Relaxed structures from a DFT study of Ta on Al's site in GaAlAs2 (P-4m2)

They can include metastable forms and reference structures, such as a clean host or a free molecule. Learned potentials proposed many of the starting structures, and made any amorphous part.

A periodic cell (Al23As48Ga24Ta, charge +1, atomic moments summing to 0.7 μB), relaxed in r2SCAN:
96
Lattice="8.0284 0 -11.3381 4.0142 12.0426 -5.6691 8.0284 4.0142 11.3381" pbc="T T T"
As 10.034 8.03 -12.764
As 10.03 12.039 -12.759
As 14.048 12.022 -12.703
Ga 12.037 8.037 -11.345
Ga 11.993 12.035 -11.294
As 8.011 2.009 -9.974
As 8.024 6.03 -9.918
As 12.052 6.031 -9.916
As 8.028 10.034 -9.92
As 12.043 10.022 -9.901
As 16.064 14.045 -9.9
Al 6.009 2.008 -8.484
Ta 10.035 2.008 -8.503
Al 10.037 6.038 -8.528
Al 10.029 10.022 -8.507
Al 14.053 10.039 -8.492
Al 14.053 14.052 -8.49
As 6.018 4.019 -7.091
As 6.02 8.03 -7.092
As 10.037 8.019 -7.085
As 14.052 8.029 -7.089
As 6.024 12.037 -7.109
As 10.042 12.036 -7.103
As 14.048 12.046 -7.085
As 10.038 4.037 -7.036
Ga 8.024 8.023 -5.676
Ga 12.049 8.024 -5.669
Ga 8.033 11.995 -5.705
Ga 12.04 12.039 -5.67
Ga 16.058 12.041 -5.671
Ga 7.983 4.021 -5.629
Ga 12.089 4.017 -5.627
As 4.013 2.006 -4.255
As 4.018 6.021 -4.251
As 12.041 10.032 -4.253
As 16.057 10.038 -4.251
As 12.037 14.049 -4.254
As 8.025 2.008 -4.228
As 8.029 6.035 -4.233
As 12.048 6.03 -4.231
As 4.009 10.028 -4.246
As 8.034 10.025 -4.246
As 16.051 14.046 -4.248
Al 6.021 10.021 -2.855
Al 6.007 2.008 -2.835
Al 6.016 6.034 -2.835
Al 10.038 6.019 -2.823
Al 14.064 6.023 -2.835
Al 10.043 10.029 -2.835
Al 14.049 10.043 -2.845
Al 10.055 14.049 -2.813
Al 18.055 14.048 -2.837
Al 14.046 14.05 -2.834
As 2.009 4.021 -1.442
As 6.032 4.021 -1.431
As 10.037 4.015 -1.413
As 14.042 4.012 -1.431
As 6.025 8.039 -1.414
As 10.039 8.029 -1.419
As 14.039 8.036 -1.434
As 10.041 12.036 -1.423
As 14.051 12.042 -1.427
Ga 8.029 4.02 0.005
Ga 12.046 4.01 0.005
Ga 4.019 4.062 -0.038
Ga 8.036 8.027 0.003
Ga 12.044 8.034 0.003
Ga 16.053 8.079 -0.043
Ga 8.075 12.03 0.04
Ga 12.052 12.04 -0.002
Ga 16.055 12.05 -0.008
Ga 16.048 16.053 -0.001
As 4.036 2.007 1.368
As 8.037 6.024 1.424
As 12.052 6.022 1.417
As 8.034 10.021 1.44
As 12.045 10.038 1.422
As 12.045 14.046 1.414
Al 6.032 6.028 2.835
Al 10.045 6.023 2.837
Al 10.047 10.035 2.844
Al 14.047 10.04 2.834
Al 10.05 14.042 2.837
Al 14.049 14.041 2.823
As 6.027 4.019 4.246
As 10.035 4.015 4.244
As 10.034 8.028 4.249
As 10.038 12.042 4.25
Ga 12.04 16.009 5.63
Ga 8.036 4.013 5.668
Ga 8.028 8.032 5.669
Ga 12.035 8.03 5.667
Ga 12.042 12.035 5.666
As 8.031 6.021 7.083
Al 10.035 6.021 8.49
Al 10.036 10.046 8.49

A periodic cell (Al11As24Ga12Ta, charge +2), relaxed in HSE06:
48
Lattice="-4.0142 -8.0284 -5.6691 4.0142 -8.0284 5.6691 -8.0284 4.0142 5.6691" pbc="T T T"
Al -6.065 -6.023 -2.793
Ta -2.01 -6.008 -2.815
As -2.013 -12.044 -1.419
As -2.012 -8.059 -1.404
As -6.038 -8.041 -1.434
As -6.032 -3.997 -1.428
As -2.011 -3.963 -1.397
Ga -4.095 -8.025 0.043
Ga -8.049 -4.088 -0.041
Ga -4.082 -4.021 0.048
As -0.022 -14.043 1.411
As -4.011 -10.041 1.415
As -0.012 -10.027 1.43
As -8.017 -6.038 1.416
As -4.006 -6.026 1.438
As 0.002 -6.016 1.443
As -8.025 -2.011 1.404
As -4.027 -1.999 1.418
As -0.018 -2.004 1.429
Al -6.022 -10.034 2.816
Al -2.022 -10.018 2.836
Al -10.028 -6.062 2.786
Al -6.02 -6.023 2.834
Al -2.024 -2.025 2.842
Al -2.005 -6.019 2.853
Al -5.996 -2.015 2.88
As -6.025 -12.041 4.219
As -6.019 -8.035 4.226
As -6.009 -4.03 4.246
As -2.004 -4.017 4.245
As -6.008 0.007 4.24
As -2.003 -8.032 4.251
As 1.997 -8.021 4.256
Ga -8.015 -7.955 5.625
Ga -4.023 -7.957 5.628
Ga -8.016 3.954 5.624
Ga -0.007 -8.023 5.677
Ga -7.962 -3.997 5.707
Ga -3.999 -4.004 5.667
Ga -0.006 -4.011 5.666
Ga -7.958 -0.007 5.703
Ga -4.013 -0.021 5.675
As -3.993 -6.007 7.086
As 0.011 -6.017 7.079
As -4.015 -2.015 7.091
Al -6.007 -5.971 8.454
Al -1.988 -6.025 8.493
Al -6.005 -2.005 8.503

A periodic cell (Al11As24Ga12Ta, charge +1, net moment 1 μB), relaxed in HSE06:
48
Lattice="-4.0142 -8.0284 -5.6691 4.0142 -8.0284 5.6691 -8.0284 4.0142 5.6691" pbc="T T T"
Al -6.03 -6.027 -2.821
Ta -2.005 -6.016 -2.81
As -2.008 -12.028 -1.43
As -2.002 -8.058 -1.369
As -6.027 -8.03 -1.426
As -6.023 -4.015 -1.437
As -2.013 -3.974 -1.366
Ga -4.012 -12.036 -0.002
Ga -4.06 -8.034 0.038
Ga -8.034 -4.058 -0.039
Ga -4.061 -4.004 0.04
As -0.007 -14.042 1.383
As -4.018 -10.046 1.431
As -0.001 -10.035 1.435
As -8.023 -6.027 1.411
As -4.014 -6.018 1.431
As 0.01 -6.014 1.44
As -8.026 -2.015 1.37
As -4.038 -1.993 1.438
As -0.015 -1.992 1.439
Al -6.029 -10.04 2.828
Al -2.012 -10.029 2.837
Al -10.03 -6.026 2.806
Al -6.023 -6.02 2.831
Al -2.003 -6.013 2.838
Al -2.024 -2.013 2.848
Al -6.032 -2.009 2.864
As -6.028 -12.051 4.224
As -6.026 -8.029 4.224
As -1.996 -8.024 4.234
As 1.999 -8.033 4.242
As -6.02 -4.023 4.246
As -2.006 -4.016 4.248
As -6.025 0.007 4.24
Ga -8.023 -7.981 5.637
Ga -4.013 -7.994 5.626
Ga -8.026 3.977 5.635
Ga -0.004 -8.028 5.673
Ga -7.986 -4.011 5.707
Ga -4.009 -4.016 5.668
Ga -7.986 0.009 5.706
Ga -4.019 -0.01 5.669
As -4 -6.029 7.08
As 0.014 -6.019 7.079
As -4.016 -2.013 7.085
Al -6.007 -6.01 8.476
Al -1.995 -6.026 8.49
Al -6.008 -2.001 8.508

A periodic cell (Al11As24Ga12Ta, net moment 2 μB), relaxed in HSE06:
48
Lattice="-4.0142 -8.0284 -5.6691 4.0142 -8.0284 5.6691 -8.0284 4.0142 5.6691" pbc="T T T"
Al -6.037 -6.028 -2.837
Ta -2.017 -6.011 -2.828
As -2.016 -12.043 -1.435
As -2.008 -8.07 -1.377
As -6.017 -8.026 -1.42
As -6.015 -4.019 -1.438
As -2.001 -3.962 -1.37
Ga -8.028 -8.026 -0.001
Ga -4.027 -8.041 0.033
Ga 0.013 -8.043 0.025
Ga -8.019 -4.03 -0.022
Ga -4.029 -3.996 0.026
As -0.049 -14.057 1.38
As -4.028 -10.052 1.438
As 0.004 -10.051 1.432
As -8.024 -6.021 1.42
As -4.013 -6.015 1.427
As 0.005 -6.015 1.416
As -7.988 -2.009 1.385
As -4.011 -1.992 1.439
As 0.009 -1.986 1.437
Al -6.036 -10.042 2.838
Al -2.008 -10.035 2.834
Al -10.027 -6.023 2.834
Al -6.02 -6.021 2.835
Al -1.997 -6.011 2.827
Al 2.004 -6.019 2.831
Al -6.013 -2.002 2.845
Al -1.999 -2.002 2.843
As -6.027 -12.047 4.239
As -6.025 -8.03 4.236
As -1.996 -8.019 4.225
As 1.996 -8.027 4.229
As -6.026 -4.016 4.244
As -2.008 -4.011 4.243
As -6.023 0.005 4.246
Ga -8.037 -8.015 5.647
Ga -4.001 -8.02 5.643
Ga -0.002 -8.027 5.67
Ga -4.016 -4.016 5.666
Ga -0.003 -4.016 5.67
Ga -8.008 0.025 5.695
As -4.015 -6.026 7.08
As -0.013 -6.023 7.09
As -4.02 -2.007 7.084
Al -6.015 -6.018 8.499
Al -2.016 -6.021 8.501
Ga -4.026 -4.033 11.312

A periodic cell (Al11As24Ga12Ta, charge -1, net moment 1 μB), relaxed in HSE06:
48
Lattice="-4.0142 -8.0284 -5.6691 4.0142 -8.0284 5.6691 -8.0284 4.0142 5.6691" pbc="T T T"
Al -6.027 -6.029 -2.841
Ta -2.057 -6 -2.834
As -5.991 -4.021 -1.45
As -2.013 -12.035 -1.444
As -6.002 -8.02 -1.412
As -1.993 -8.044 -1.398
As -1.984 -3.969 -1.391
Ga -4.006 -12.044 0.003
Ga 0.007 -8.061 0.017
Ga -8.024 -8.016 -0.007
Ga -3.99 -8.041 0.039
Ga -7.988 -4.001 -0.016
Ga -3.999 -3.989 0.025
Ga 0.015 -3.974 0.021
As -0.061 -14.067 1.373
As -4.023 -10.057 1.447
As 0.015 -10.064 1.432
As -8.031 -6.014 1.415
As -4.018 -6.006 1.434
As 0.015 -6.013 1.402
As -8.028 -2.011 1.42
As -4.019 -1.981 1.446
As 0.011 -1.979 1.444
Al -6.031 -10.045 2.836
Al -1.991 -10.045 2.825
Al -10.023 -6.004 2.842
Al -6.024 -6.019 2.828
Al -1.987 -6.004 2.81
Al -6.031 -1.998 2.836
Al -1.998 -1.989 2.843
As -6.01 -12.051 4.232
As -6.014 -8.026 4.224
As -1.983 -8.015 4.196
As 2.004 -8.033 4.218
As -6.023 -4.013 4.236
As -2.001 -4.008 4.238
As -6.024 0.007 4.24
Ga -3.978 -8.053 5.641
Ga -8.024 -8.03 5.64
Ga 0.004 -8.028 5.657
Ga -4.016 -4.021 5.661
As -4.013 -6.036 7.066
As -0.01 -6.029 7.087
As -4.014 -2.006 7.075
Al -6.003 -6.029 8.494
Al -2.018 -6.02 8.493
Al -6.022 -2.003 8.494
Ga -4.012 -4.033 11.304

A periodic cell (Al11As24Ga12Ta, charge -2), relaxed in HSE06:
48
Lattice="-4.0142 -8.0284 -5.6691 4.0142 -8.0284 5.6691 -8.0284 4.0142 5.6691" pbc="T T T"
Ta -2.07 -6.016 -2.896
Al -2.006 -10.001 -2.808
Al -6.022 -6.048 -2.847
As -2.024 -12.038 -1.457
As -5.979 -4.04 -1.451
As -5.997 -8.037 -1.404
As -1.992 -8 -1.413
As -1.977 -4.043 -1.401
Ga -3.96 -8.054 0.045
Ga -0.018 -8.075 0.028
Ga -7.981 -4.027 -0.016
Ga -3.972 -4.007 0.026
Ga 0.001 -3.991 0.028
As -0.08 -14.09 1.336
As -4.027 -10.081 1.442
As 0.016 -10.09 1.427
As -8.042 -6.037 1.415
As -4.03 -6.018 1.436
As 0.005 -6.026 1.404
As -8.034 -2.025 1.401
As -4.024 -1.991 1.442
As 0.005 -1.995 1.438
Al -6.036 -10.064 2.833
Al -1.989 -10.07 2.818
Al -6.034 -6.034 2.828
Al -1.994 -6.02 2.805
Al 1.99 -6.032 2.833
Al -6.04 -2.013 2.829
Al -2.001 -2.002 2.843
As -6.012 -12.069 4.228
As 2.004 -8.061 4.2
As -6.02 -8.041 4.217
As -1.979 -8.034 4.185
As -6.037 -4.029 4.239
As -2.007 -4.025 4.24
As -6.031 -0.004 4.237
Ga -3.974 -8.06 5.638
Ga -8.036 -8.04 5.635
Ga 0.011 -8.043 5.65
Ga -8.033 3.958 5.629
Ga -4.029 -4.037 5.661
Ga 0.007 -4.037 5.671
Ga -4.015 -0.002 5.66
As -4.025 -6.045 7.063
As -0.012 -6.049 7.083
As -4.025 -2.021 7.075
Al -6.007 -6.081 8.516
Al -2.025 -6.033 8.487

A periodic cell (Al11As24Ga12Ta, charge -4), relaxed in HSE06:
48
Lattice="-4.0142 -8.0284 -5.6691 4.0142 -8.0284 5.6691 -8.0284 4.0142 5.6691" pbc="T T T"
Ta -2.907 -6.024 -3.425
Al -2.145 -10.119 -2.796
Al -5.48 -6.034 -2.475
As -2.176 -7.945 -1.636
As -2.14 -4.102 -1.646
As -1.889 -12.056 -1.374
As -6.078 -8.108 -1.303
As -5.998 -3.938 -1.343
Ga -0.183 -7.97 -0.153
Ga -0.182 -4.062 -0.136
Ga -3.915 -12.144 0.012
Ga -3.977 -8.089 0.01
Ga -8.011 -3.921 0.019
Ga -3.933 -3.934 -0.014
Ga -11.272 -4.002 0.552
As -0.802 -14.025 0.766
As -0.039 -9.921 1.337
As -4.011 -10.097 1.437
As -8.126 -5.99 1.424
As -4.029 -5.994 1.372
As -0.04 -6.02 1.358
As -0.101 -2.116 1.372
As -8.299 -1.969 1.471
As -4.07 -1.957 1.457
Al -6.036 -10.046 2.823
Al -1.98 -10.04 2.831
Al -6.048 -5.98 2.765
Al -2.026 -6.018 2.815
Al -6.173 -1.98 2.753
Al 1.909 -9.953 2.873
Al 1.914 -6.038 2.919
Al -2.053 -2.012 2.865
As -5.909 -7.98 4.139
As -5.941 -12.089 4.157
As -1.905 -8.021 4.239
As -6.085 -3.983 4.199
As -6.1 -0.003 4.221
As 2.168 -8.034 4.317
As -2.005 -4.032 4.278
Ga -3.924 -8.075 5.642
Ga 0.139 -7.964 5.677
Ga -4.058 -4.028 5.663
Ga -4.11 -0.008 5.711
Ga -7.162 -8.037 6.252
As -4.073 -6.041 7.089
As -4.096 -2.026 7.126
As 0.151 -6.052 7.235
Al -1.982 -6.054 8.414

A periodic cell (Al11As24Ga12Ta, charge -3, net moment 1 μB), relaxed in HSE06:
48
Lattice="-4.0142 -8.0284 -5.6691 4.0142 -8.0284 5.6691 -8.0284 4.0142 5.6691" pbc="T T T"
Ta -2.776 -6.016 -3.356
Al -2.105 -10.141 -2.762
Al -6.047 -6.038 -2.695
As -2.11 -7.957 -1.606
As -2.083 -4.084 -1.612
As -5.975 -3.981 -1.395
As -1.843 -12.073 -1.328
As -6.064 -8.071 -1.341
Ga -0.137 -7.97 -0.112
Ga -0.13 -4.062 -0.104
Ga -3.921 -12.087 -0.038
Ga -3.963 -8.048 -0.006
Ga -3.925 -3.982 -0.024
Ga -7.984 -3.937 -0.009
Ga -11.196 -4.013 0.638
As -0.759 -14.056 0.921
As -4.02 -10.068 1.411
As -0.021 -9.93 1.361
As -8.117 -5.988 1.416
As -4.03 -6.001 1.397
As -0.015 -6.014 1.384
As -0.058 -2.119 1.404
As -8.253 -1.974 1.43
As -4.068 -1.98 1.418
Al -6.035 -10.038 2.817
Al -1.988 -10.042 2.804
Al -6.059 -5.985 2.777
Al -2.012 -6.014 2.813
Al -6.155 -1.993 2.751
Al -2.048 -2.005 2.838
Al 1.916 -9.931 2.893
Al 1.938 -6.035 2.938
As -5.953 -12.065 4.178
As -5.926 -7.989 4.15
As -1.912 -8.027 4.217
As -6.075 -3.985 4.203
As -6.08 -0.013 4.219
As 2.2 -8.021 4.343
As -2.013 -4.019 4.26
Ga -3.924 -8.066 5.619
Ga 0.136 -8.004 5.625
Ga -4.054 -4.02 5.664
Ga -4.089 -0.008 5.708
Ga -7.148 -8.04 6.286
As -4.106 -6.041 7.073
As -0.038 -6.04 7.137
As -4.086 -2.024 7.122
Al -2.078 -6.037 8.461

A periodic cell (Al11As24Ga12Ta, charge -1, net moment 3 μB), relaxed in HSE06:
48
Lattice="-4.0142 -8.0284 -5.6691 4.0142 -8.0284 5.6691 -8.0284 4.0142 5.6691" pbc="T T T"
Ta -2.133 -6.021 -2.925
Al -1.992 -9.987 -2.81
Al -6.043 -6.03 -2.822
As -2.032 -12.023 -1.454
As -6.005 -8.029 -1.403
As -1.969 -8.013 -1.38
As -6.002 -4.023 -1.428
As -1.974 -4.025 -1.388
Ga -8.027 -8.017 0.003
Ga -3.981 -8.037 0.02
Ga 0.011 -8.044 0.034
Ga -8 -4.003 0.001
Ga -3.982 -3.994 0.006
Ga 0.005 -3.976 0.033
As -0.169 -14.048 1.295
As -4.026 -10.051 1.442
As 0.002 -10.068 1.44
As -8.021 -6.014 1.429
As -4.002 -6.011 1.425
As 0.019 -6.011 1.417
As -7.99 -2.011 1.43
As -3.997 -1.996 1.446
As 0.028 -1.962 1.446
Al 1.999 -10.082 2.85
Al -6.031 -10.045 2.845
Al -2.007 -10.048 2.84
Al -6.006 -6.019 2.835
Al -1.986 -6.01 2.825
Al 2.005 -6.021 2.839
Al -6.016 -1.998 2.846
Al -1.986 -1.987 2.84
As -6.014 -12.052 4.246
As -6.016 -8.029 4.24
As -1.987 -8.021 4.224
As 1.988 -8.049 4.214
As -6.024 -4.014 4.245
As -2.004 -4.004 4.243
As -6.028 0.007 4.254
Ga -8.052 -7.998 5.627
Ga -3.988 -8.054 5.659
Ga 0.006 -8.03 5.681
Ga -4.018 -4.025 5.667
Ga -0.002 -4.02 5.68
As -4.032 -6.038 7.082
As -0.027 -6.026 7.106
As -4.017 -2.009 7.086
Al -2.034 -6.026 8.504
Ga -4.031 -4.038 11.296

A periodic cell (Al11As24Ga12Ta, charge +2), relaxed in DD-RSH-CAM:
48
Lattice="-4.0142 -8.0284 -5.6691 4.0142 -8.0284 5.6691 -8.0284 4.0142 5.6691" pbc="T T T"
Al -6.07 -6.023 -2.792
Ta -2.01 -6.007 -2.812
As -2.012 -12.046 -1.423
As -2.013 -8.066 -1.41
As -6.035 -8.041 -1.439
As -6.032 -3.996 -1.434
As -2.007 -3.954 -1.401
Ga -4.093 -8.027 0.045
Ga -8.048 -4.088 -0.04
Ga -4.081 -4.019 0.046
As -0.029 -14.045 1.419
As -4.011 -10.044 1.423
As -0.012 -10.027 1.433
As -8.015 -6.039 1.423
As -4.005 -6.024 1.44
As -8.021 -2.01 1.407
As -4.026 -2.001 1.426
As -0.019 -1.999 1.432
As 0.001 -6.018 1.451
Al -6.024 -10.035 2.815
Al -2.02 -10.017 2.836
Al -10.03 -6.067 2.784
Al -6.017 -6.024 2.834
Al -2.023 -2.025 2.843
Al -2.007 -6.02 2.853
Al -5.995 -2.016 2.882
As -6.023 -12.041 4.214
As -6.021 -8.036 4.219
As -2.001 -8.032 4.247
As -6.009 -4.031 4.242
As -2.007 -4.017 4.239
As -6.01 0.008 4.234
As 1.995 -8.019 4.251
Ga -8.015 -7.959 5.627
Ga -4.023 -7.958 5.626
Ga -8.016 3.958 5.622
Ga -0.007 -8.025 5.679
Ga -7.964 -3.997 5.707
Ga -4 -4.007 5.668
Ga -0.008 -4.009 5.664
Ga -7.958 -0.008 5.706
Ga -4.013 -0.018 5.673
As -3.992 -6.011 7.094
As 0.01 -6.014 7.079
As -4.016 -2.013 7.093
Al -6.008 -5.966 8.453
Al -1.986 -6.024 8.494
Al -6.004 -2.005 8.502

A periodic cell (Al11As24Ga12Ta, charge +1, net moment 1 μB), relaxed in DD-RSH-CAM:
48
Lattice="-4.0142 -8.0284 -5.6691 4.0142 -8.0284 5.6691 -8.0284 4.0142 5.6691" pbc="T T T"
Al -6.035 -6.028 -2.822
Ta -2.004 -6.016 -2.808
As -2.008 -12.028 -1.435
As -1.997 -8.065 -1.375
As -6.025 -8.03 -1.431
As -6.023 -4.015 -1.445
As -2.016 -3.968 -1.369
Ga -4.013 -12.033 -0.005
Ga -4.058 -8.034 0.037
Ga -8.032 -4.062 -0.04
Ga -4.064 -4.001 0.04
As -0.012 -14.039 1.39
As -4.017 -10.046 1.438
As 0.001 -10.035 1.44
As -8.023 -6.03 1.42
As -4.013 -6.016 1.433
As 0.009 -6.015 1.447
As -8.022 -2.02 1.373
As -4.037 -1.994 1.447
As -0.018 -1.99 1.441
Al -6.031 -10.04 2.827
Al -2.01 -10.028 2.837
Al -10.032 -6.03 2.803
Al -6.021 -6.021 2.831
Al -2.005 -6.014 2.839
Al -2.023 -2.013 2.849
Al -6.032 -2.009 2.865
As -6.026 -12.051 4.219
As -6.028 -8.03 4.219
As -1.995 -8.025 4.231
As 1.997 -8.029 4.238
As -6.017 -4.024 4.24
As -2.007 -4.016 4.242
As -6.028 0.008 4.234
Ga -8.024 -7.982 5.637
Ga -4.014 -7.995 5.626
Ga -0.004 -8.029 5.675
Ga -7.983 -4.011 5.707
Ga -4.009 -4.018 5.669
Ga -7.987 0.008 5.706
Ga -4.02 -0.008 5.667
As -4 -6.032 7.088
As 0.012 -6.016 7.08
As -4.016 -2.011 7.087
Al -6.007 -6.006 8.478
Al -1.993 -6.025 8.49
Al -6.006 -1.999 8.506
Ga -4.012 -4.048 11.304

A periodic cell (Al11As24Ga12Ta, net moment 2 μB), relaxed in DD-RSH-CAM:
48
Lattice="-4.0142 -8.0284 -5.6691 4.0142 -8.0284 5.6691 -8.0284 4.0142 5.6691" pbc="T T T"
Al -6.041 -6.028 -2.838
Ta -2.015 -6.011 -2.826
As -2.015 -12.045 -1.44
As -2.009 -8.076 -1.38
As -6.015 -8.025 -1.425
As -6.016 -4.019 -1.445
As -1.999 -3.957 -1.372
Ga -8.028 -8.024 -0.004
Ga -4.028 -8.043 0.035
Ga 0.014 -8.042 0.024
Ga -8.018 -4.032 -0.021
Ga -4.031 -3.994 0.025
As -0.053 -14.059 1.387
As -4.028 -10.054 1.447
As 0.004 -10.05 1.435
As -8.023 -6.023 1.427
As -4.013 -6.013 1.429
As 0.004 -6.016 1.423
As -7.983 -2.008 1.386
As -4.01 -1.993 1.448
As 0.009 -1.983 1.44
Al -6.038 -10.042 2.839
Al -2.007 -10.035 2.834
Al -10.028 -6.026 2.834
Al -6.017 -6.021 2.836
Al -1.999 -6.011 2.827
Al -6.013 -2.003 2.846
Al -1.996 -2.001 2.844
As -6.025 -12.047 4.235
As -6.027 -8.03 4.231
As -1.993 -8.018 4.22
As 1.993 -8.025 4.223
As -6.024 -4.016 4.24
As -2.01 -4.011 4.237
As -6.025 0.005 4.24
Ga -8.037 -8.017 5.648
Ga -4.001 -8.018 5.641
Ga -0.001 -8.029 5.671
Ga -4.016 -4.018 5.668
Ga -0.003 -4.014 5.668
Ga -8.007 0.025 5.697
As -4.016 -6.028 7.088
As -0.015 -6.022 7.091
As -4.02 -2.005 7.086
Al -6.017 -6.015 8.498
Al -2.015 -6.021 8.502
Al -6.022 -2.004 8.499
Ga -4.027 -4.031 11.309

A periodic cell (Al11As24Ga12Ta, charge -1, net moment 1 μB), relaxed in DD-RSH-CAM:
48
Lattice="-4.0142 -8.0284 -5.6691 4.0142 -8.0284 5.6691 -8.0284 4.0142 5.6691" pbc="T T T"
Al -6.033 -6.029 -2.842
Ta -2.058 -6 -2.831
As -5.993 -4.021 -1.458
As -2.012 -12.038 -1.448
As -1.992 -8.052 -1.398
As -5.999 -8.02 -1.416
As -1.982 -3.961 -1.391
Ga -4.007 -12.042 0.002
Ga 0.011 -8.059 0.018
Ga -8.023 -8.014 -0.008
Ga -3.991 -8.043 0.042
Ga -7.987 -4.006 -0.014
Ga -4.002 -3.987 0.024
As -0.068 -14.069 1.376
As 0.014 -10.062 1.436
As -8.032 -6.016 1.424
As -4.019 -6.004 1.436
As 0.014 -6.014 1.408
As -8.025 -2.011 1.419
As 0.009 -1.977 1.449
As -4.024 -10.058 1.455
As -4.017 -1.983 1.453
Al -6.034 -10.045 2.836
Al -1.991 -10.044 2.825
Al -10.024 -6.009 2.841
Al -6.023 -6.019 2.829
Al -1.988 -6.004 2.809
Al -6.03 -2 2.834
Al -1.997 -1.989 2.844
As -6.007 -12.05 4.228
As -6.014 -8.027 4.22
As -1.98 -8.015 4.191
As 2.002 -8.03 4.213
As -6.02 -4.013 4.231
As -2.002 -4.008 4.232
As -6.025 0.006 4.232
Ga -3.976 -8.05 5.64
Ga -8.023 -8.029 5.641
Ga 0.004 -8.03 5.659
Ga -4.015 -4.024 5.663
Ga -8.009 0.039 5.693
As -4.014 -6.038 7.075
As -0.013 -6.027 7.089
As -4.013 -2.004 7.076
Al -6.005 -6.025 8.493
Al -2.017 -6.019 8.493
Al -6.019 -2.003 8.491
Ga -4.012 -4.033 11.301

A periodic cell (Al11As24Ga12Ta, charge -2), relaxed in DD-RSH-CAM:
48
Lattice="-4.0142 -8.0284 -5.6691 4.0142 -8.0284 5.6691 -8.0284 4.0142 5.6691" pbc="T T T"
Ta -2.072 -6.017 -2.898
Al -2.004 -10 -2.806
Al -6.026 -6.049 -2.846
As -2.024 -12.038 -1.463
As -5.979 -4.04 -1.457
As -5.996 -8.037 -1.409
As -1.991 -7.999 -1.415
As -1.976 -4.045 -1.403
Ga -3.962 -8.053 0.045
Ga -0.015 -8.075 0.029
Ga -7.978 -4.029 -0.016
Ga -3.973 -4.007 0.026
Ga 0.003 -3.99 0.028
As -0.086 -14.091 1.339
As -4.028 -10.08 1.447
As 0.017 -10.089 1.432
As -8.043 -6.037 1.421
As -4.03 -6.018 1.44
As 0.006 -6.025 1.408
As -8.031 -2.026 1.404
As -4.022 -1.991 1.447
As 0.007 -1.995 1.444
Al -6.037 -10.064 2.833
Al -1.989 -10.069 2.817
Al -6.034 -6.034 2.829
Al -1.994 -6.019 2.804
Al 1.991 -6.031 2.833
Al -6.038 -2.014 2.828
Al -2 -2.002 2.844
As -6.01 -12.068 4.225
As 2.003 -8.06 4.193
As -6.019 -8.042 4.214
As -1.979 -8.033 4.179
As -6.037 -4.03 4.233
As -2.007 -4.025 4.235
As -6.031 -0.004 4.231
Ga -3.973 -8.059 5.638
Ga -8.038 -8.039 5.633
Ga 0.012 -8.043 5.65
Ga -8.034 3.957 5.626
Ga -4.03 -4.038 5.661
Ga 0.007 -4.038 5.671
Ga -4.016 -0.002 5.66
As -4.027 -6.046 7.069
As -0.015 -6.049 7.089
As -4.025 -2.022 7.079
Al -6.007 -6.081 8.517
Al -2.027 -6.032 8.487

A periodic cell (Al11As24Ga12Ta, charge -4), relaxed in DD-RSH-CAM:
48
Lattice="-4.0142 -8.0284 -5.6691 4.0142 -8.0284 5.6691 -8.0284 4.0142 5.6691" pbc="T T T"
Ta -2.911 -6.023 -3.418
Al -2.147 -10.121 -2.793
Al -5.489 -6.035 -2.472
As -2.134 -4.105 -1.659
As -2.175 -7.943 -1.647
As -1.866 -12.054 -1.369
As -6.078 -8.111 -1.303
As -6.003 -3.936 -1.345
Ga -0.184 -7.965 -0.158
Ga -0.183 -4.069 -0.137
Ga -3.906 -12.144 0.011
Ga -3.972 -8.089 0.009
Ga -8.018 -3.919 0.022
Ga -3.927 -3.931 -0.02
Ga -11.281 -4.006 0.543
As -0.811 -14.024 0.771
As -0.042 -9.914 1.34
As -4.012 -10.099 1.442
As -8.13 -5.989 1.432
As -4.028 -5.991 1.371
As -0.033 -6.023 1.37
As -0.105 -2.121 1.375
As -8.31 -1.966 1.48
As -4.072 -1.959 1.465
Al -6.039 -10.047 2.821
Al -1.981 -10.038 2.832
Al -6.048 -5.974 2.761
Al -2.027 -6.018 2.815
Al -6.179 -1.98 2.751
Al 1.907 -9.952 2.875
Al 1.922 -6.038 2.929
Al -2.054 -2.013 2.867
As -5.944 -12.092 4.146
As -5.912 -7.978 4.127
As -1.899 -8.019 4.237
As -6.081 -3.981 4.196
As -6.103 -0.003 4.214
As 2.185 -8.035 4.321
As -2.001 -4.032 4.276
Ga -3.926 -8.078 5.64
Ga 0.149 -7.967 5.679
Ga -4.056 -4.031 5.666
Ga -4.114 -0.005 5.71
Ga -7.172 -8.032 6.24
As -4.077 -6.048 7.097
As -4.098 -2.024 7.127
As 0.158 -6.051 7.241
Al -1.98 -6.057 8.41

A periodic cell (Al11As24Ga12Ta, charge -3, net moment 1 μB), relaxed in DD-RSH-CAM:
48
Lattice="-4.0142 -8.0284 -5.6691 4.0142 -8.0284 5.6691 -8.0284 4.0142 5.6691" pbc="T T T"
Ta -2.785 -6.014 -3.344
Al -2.108 -10.142 -2.758
Al -6.05 -6.039 -2.695
As -2.108 -7.955 -1.616
As -2.076 -4.085 -1.622
As -5.977 -3.982 -1.398
As -1.819 -12.071 -1.324
As -6.061 -8.071 -1.343
Ga -0.137 -7.965 -0.116
Ga -0.129 -4.068 -0.103
Ga -3.912 -12.087 -0.042
Ga -3.957 -8.05 -0.006
Ga -3.92 -3.978 -0.028
Ga -7.988 -3.934 -0.007
Ga -11.204 -4.016 0.631
As -0.766 -14.056 0.917
As -4.02 -10.072 1.417
As -0.024 -9.924 1.363
As -8.123 -5.986 1.424
As -4.03 -5.997 1.397
As -0.007 -6.017 1.397
As -0.062 -2.123 1.409
As -8.266 -1.971 1.438
As -4.071 -1.981 1.426
Al -6.163 -1.994 2.748
Al -6.039 -10.039 2.813
Al -1.988 -10.042 2.806
Al -6.06 -5.98 2.774
Al -2.013 -6.014 2.813
Al -2.05 -2.005 2.84
Al 1.913 -9.93 2.896
Al 1.946 -6.035 2.948
As -5.931 -7.987 4.138
As -5.955 -12.066 4.168
As -1.906 -8.026 4.216
As -6.071 -3.983 4.2
As -6.081 -0.014 4.212
As 2.22 -8.023 4.348
As -2.01 -4.019 4.258
Ga -3.927 -8.069 5.616
Ga 0.147 -8.006 5.626
Ga -4.052 -4.023 5.667
Ga -4.091 -0.004 5.707
Ga -7.158 -8.037 6.276
As -4.112 -6.048 7.08
As -0.038 -6.039 7.139
As -4.088 -2.022 7.124
Al -2.08 -6.039 8.458
